Relaxed crystal structures

Mo3Ge6H (C2), no spin, relaxed in r2SCAN:
{"group": "C2", "cell": {"a": 4.951, "b": 8.389, "c": 6.797, "beta": 91.33}, "sites": [["Mo", "2a", 0, 0, 0], ["Mo", "4c", 0.2429, 0.7459, 0.3361], ["Ge", "2a", 0, 0.327, 0], ["Ge", "2a", 0, 0.668, 0], ["Ge", "4c", 0.2148, 0.5682, 0.676], ["Ge", "4c", 0.2376, 0.9128, 0.6703], ["H", "2b", 0, 0.1533, 0.5]]}
